Relaxed structures from a DFT study of interstitial F in amorphous In-Ga-Zn oxide (In:Ga:Zn = 5:1:6)

They can include metastable forms and reference structures, such as a clean host or a free molecule. Learned potentials proposed many of the starting structures, and made any amorphous part.

A periodic cell (FGa6In30O90Zn36, charge -1), relaxed in r2SCAN:
163
Lattice="12.6607 0 0 0 12.6607 0 0 0 12.6607" pbc="T T T"
O 7.764 0.264 0.053
O 10.079 3.839 0.123
Zn 2.44 2.243 0.206
Zn 0.463 7.071 0.166
O 5.708 7.012 0.293
O 2.21 11.925 0.256
O 2.898 4.18 0.529
O 11.255 7.956 0.506
Zn 5.485 2.368 0.648
O 6.893 3.637 0.611
In 3.824 6.063 0.568
In 2.6 9.845 0.67
O 6.902 9.499 0.826
In 6.235 11.495 0.775
In 6.862 5.611 1.338
In 11.692 0.13 1.397
O 3.276 7.877 1.446
O 11.906 2.281 1.568
O 8.627 6.89 1.569
Zn 5.164 8.589 1.628
O 4.462 10.478 1.58
O 11.749 10.544 1.617
Zn 9.71 10.654 1.663
Zn 8.189 0.819 1.859
Ga 10.319 3.229 1.871
O 2.363 1.823 2.077
O 0.619 6.673 2.077
Zn 2.443 12.522 2.172
O 4.819 5.194 2.262
Zn 7.725 8.445 2.342
O 9.876 12.529 2.371
O 5.309 2.474 2.538
O 8.813 2.463 2.536
Zn 11.659 7.86 2.475
O 6.546 12.557 2.61
O 2.049 10.039 2.656
In 3.439 3.597 2.786
O 0.516 12.569 2.833
O 10.801 4.62 2.962
Zn 0.012 5.085 2.98
O 8.621 9.957 3.128
Zn 7.192 3.26 3.201
In 2.136 7.842 3.25
O 6.001 7.777 3.189
O 7.554 5.171 3.307
Zn 9.442 5.962 3.289
In 0.579 2.016 3.39
In 0.21 10.535 3.468
O 1.481 3.937 3.597
Zn 4.039 10.453 3.582
Zn 4.897 6.286 3.869
Zn 7.336 11.286 3.915
O 3.53 12.347 3.853
O 10.414 7.559 3.959
O 0.242 8.452 4.017
In 5.148 1.044 4.075
O 2.975 6.068 4.127
O 11.371 2.022 4.383
In 10.252 0.267 4.499
O 3.632 8.759 4.599
O 11.056 10.842 4.555
O 5.765 10.53 4.732
O 6.659 2.482 4.917
O 3.829 2.74 4.852
Zn 5.835 8.622 4.989
In 9.524 9.271 4.993
O 8.32 12.511 5.007
Zn 10.5 3.692 5.074
O 12.511 5.25 5.083
Zn 7.649 6.098 5.093
Ga 1.732 5.29 5.211
O 1.08 1.187 5.287
O 7.769 8.03 5.341
Zn 2.353 12.361 5.426
F 9.116 2.26 5.517
O 9.366 5.265 5.466
O 1.267 10.697 5.5
In 11.981 7.168 5.572
Zn 5.325 3.676 5.665
O 5.744 5.612 5.656
Ga 7.6 1.238 6.007
O 5.827 0.416 6.144
Zn 2.333 2.327 6.22
O 1.41 7.139 6.285
In 2.462 9.056 6.299
Zn 12.193 1.447 6.529
In 12.072 10.774 6.471
Zn 5.472 11.205 6.536
O 11.205 8.828 6.574
O 10.967 12.552 6.635
O 2.039 4.219 6.678
O 8.722 10.267 6.729
O 11.028 3.06 7.008
O 3.075 0.67 7.062
O 5.571 8.225 7.063
Zn 7.535 8.833 7.245
O 3.647 10.642 7.154
Ga 5.353 6.431 7.276
Zn 9.503 5.459 7.359
Zn 4.857 1.323 7.556
O 5.287 3.289 7.631
O 11.361 6.029 7.727
O 8.262 1.099 7.787
In 12.658 4.103 7.758
O 0.8 2.151 7.949
In 9.23 11.868 7.936
O 8.726 7.409 8.044
O 3.786 6.064 8.146
Zn 3.373 4.184 8.161
Zn 1.746 6.78 8.216
O 6.199 10.594 8.282
O 0.504 11.035 8.31
O 8.521 4.126 8.445
O 2.59 8.515 8.418
In 10.749 8.093 8.536
In 2.55 11.918 8.52
In 9.848 2.434 8.687
Ga 6.713 3.885 8.717
O 6.303 5.741 8.796
In 4.539 9.366 8.804
O 1.171 5.191 9.166
O 10.421 10.083 9.182
O 10.671 0.168 9.385
O 4.849 0.629 9.358
O 0.045 7.836 9.402
Ga 11.759 11.368 9.499
Zn 1.582 2.054 9.652
O 3.188 3.287 9.835
O 11.431 3.704 9.765
In 7.907 6.752 9.829
In 6.323 11.974 9.849
In 11.947 5.822 10.041
Zn 4.594 6.487 9.964
O 8.312 11.637 9.967
O 5.625 8.113 10.119
In 1.386 9.269 10.095
O 3.143 10.51 10.094
O 2.046 0.299 10.271
O 10.203 6.861 10.336
O 6.494 3.125 10.35
Zn 4.744 2.279 10.47
Zn 9.104 9.966 10.712
O 9.392 2.108 10.764
O 12.638 10.754 10.991
In 1.989 4.569 11.167
O 3.262 6.215 11.226
O 8.243 8.37 11.193
In 9.476 0.104 11.401
Zn 3.622 12.28 11.434
O 1.034 2.617 11.524
O 8.039 5.639 11.598
O 5.355 11.378 11.568
Zn 0.766 12.464 11.643
In 11.591 2.832 11.726
In 8.188 3.548 11.667
O 0.187 5.445 11.878
Zn 6.399 8.536 11.851
O 11.62 0.612 12.026
O 4.2 1.526 12.209
O 1.262 8.749 12.173
O 9.909 10.795 12.312
In 9.544 7.026 12.354
Zn 11.769 9.771 12.479

A periodic cell (FGa6In30O90Zn36, charge -1), relaxed in HSE06:
163
Lattice="12.6607 0 0 0 12.6607 0 0 0 12.6607" pbc="T T T"
O 7.807 0.209 0.051
O 10.097 3.714 0.114
Zn 2.416 2.261 0.232
Zn 0.485 7.098 0.157
O 5.723 6.963 0.308
O 2.216 11.919 0.257
O 11.253 7.964 0.48
O 6.887 3.65 0.606
O 2.873 4.187 0.576
In 3.831 6.045 0.593
Zn 5.456 2.403 0.671
In 2.626 9.848 0.675
O 6.898 9.469 0.796
In 6.249 11.464 0.771
In 11.698 0.128 1.412
In 6.862 5.596 1.376
O 3.289 7.862 1.455
O 11.923 2.241 1.634
O 8.627 6.882 1.558
Zn 5.175 8.563 1.626
O 4.478 10.453 1.582
O 11.748 10.553 1.61
Zn 9.709 10.666 1.657
Zn 8.194 0.796 1.854
Ga 10.336 3.187 1.877
O 2.354 1.819 2.1
O 0.617 6.686 2.068
Zn 2.439 12.52 2.182
O 4.809 5.179 2.29
Zn 7.724 8.441 2.334
Zn 11.664 7.871 2.446
O 9.89 12.526 2.382
O 8.808 2.451 2.516
O 5.295 2.471 2.555
O 2.05 10.047 2.642
O 6.54 12.546 2.586
In 3.424 3.588 2.804
O 0.516 12.559 2.842
O 10.81 4.598 2.937
Zn 0.023 5.083 2.956
O 8.616 9.958 3.121
Zn 7.212 3.25 3.225
O 6.003 7.768 3.204
In 2.141 7.851 3.239
O 7.57 5.165 3.31
Zn 9.468 5.95 3.293
In 0.576 1.999 3.416
In 0.217 10.542 3.458
O 1.471 3.923 3.614
Zn 4.052 10.455 3.583
Zn 4.867 6.293 3.883
O 10.423 7.579 3.936
Zn 7.331 11.3 3.91
O 3.541 12.352 3.867
O 0.254 8.474 3.98
In 5.132 1.062 4.089
O 2.944 6.082 4.132
O 11.372 1.989 4.432
In 10.256 0.241 4.504
O 11.06 10.834 4.549
O 3.619 8.763 4.596
O 5.772 10.534 4.738
O 6.64 2.486 4.923
O 3.826 2.755 4.865
O 12.504 5.3 5.042
Zn 5.859 8.634 4.994
In 9.527 9.277 4.979
O 8.322 12.533 4.996
Zn 10.5 3.685 5.069
Zn 7.639 6.098 5.086
Ga 1.71 5.285 5.205
O 1.084 1.179 5.298
O 7.798 8.032 5.331
O 9.372 5.273 5.436
Zn 2.361 12.357 5.443
F 9.079 2.31 5.512
In 12.013 7.217 5.508
O 1.25 10.695 5.494
Zn 5.321 3.688 5.689
O 5.74 5.634 5.675
Ga 7.597 1.246 6
O 5.821 0.439 6.147
Zn 2.322 2.332 6.225
O 1.397 7.17 6.276
In 2.455 9.066 6.286
Zn 12.174 1.449 6.531
In 12.066 10.77 6.46
Zn 5.455 11.226 6.532
O 11.219 8.82 6.558
O 10.963 12.534 6.635
O 2.006 4.226 6.679
O 8.738 10.272 6.73
O 11.009 3.078 7.026
O 3.067 0.686 7.096
O 5.61 8.244 7.067
O 3.612 10.667 7.122
Zn 7.584 8.799 7.235
Zn 9.552 5.461 7.315
Ga 5.364 6.459 7.297
Zn 4.858 1.334 7.579
O 5.287 3.319 7.65
O 8.29 1.109 7.768
In 12.647 4.091 7.792
O 11.392 6.001 7.766
In 9.228 11.873 7.938
O 0.774 2.154 7.96
O 8.786 7.383 8.026
Zn 3.323 4.237 8.186
O 3.795 6.092 8.151
Zn 1.7 6.811 8.21
O 6.15 10.642 8.287
O 0.481 11.034 8.293
O 2.588 8.536 8.395
O 8.505 4.191 8.461
In 10.802 8.07 8.517
In 2.504 11.916 8.509
In 9.797 2.478 8.671
Ga 6.69 3.934 8.737
O 6.32 5.797 8.824
In 4.513 9.408 8.782
O 1.182 5.185 9.169
O 10.421 10.023 9.186
O 10.661 0.1 9.405
O 4.898 0.678 9.384
O 0.086 7.829 9.392
Ga 11.745 11.307 9.496
Zn 1.594 2.063 9.654
O 3.174 3.302 9.843
O 11.413 3.708 9.769
In 8.063 6.62 9.792
O 8.29 11.614 9.948
In 6.305 11.968 9.868
In 11.967 5.814 10.05
Zn 4.567 6.533 9.974
In 1.417 9.262 10.101
O 3.121 10.544 10.055
O 5.46 8.203 10.17
O 2.029 0.304 10.26
O 10.255 6.883 10.347
O 6.501 3.173 10.366
Zn 4.751 2.318 10.478
O 9.367 2.077 10.722
Zn 9.068 9.929 10.682
O 12.644 10.719 10.983
O 8.216 8.304 11.124
In 1.984 4.566 11.19
O 3.286 6.158 11.263
In 9.475 0.069 11.37
Zn 3.614 12.337 11.434
O 1.014 2.631 11.531
O 8.146 5.59 11.582
O 5.339 11.441 11.592
Zn 0.769 12.426 11.633
In 11.575 2.773 11.672
In 8.197 3.51 11.689
Zn 6.393 8.47 11.825
O 0.208 5.476 11.87
O 11.616 0.589 12.043
O 4.178 1.578 12.212
O 1.345 8.742 12.155
O 9.888 10.757 12.285
In 9.534 7.057 12.351
Zn 11.724 9.787 12.465
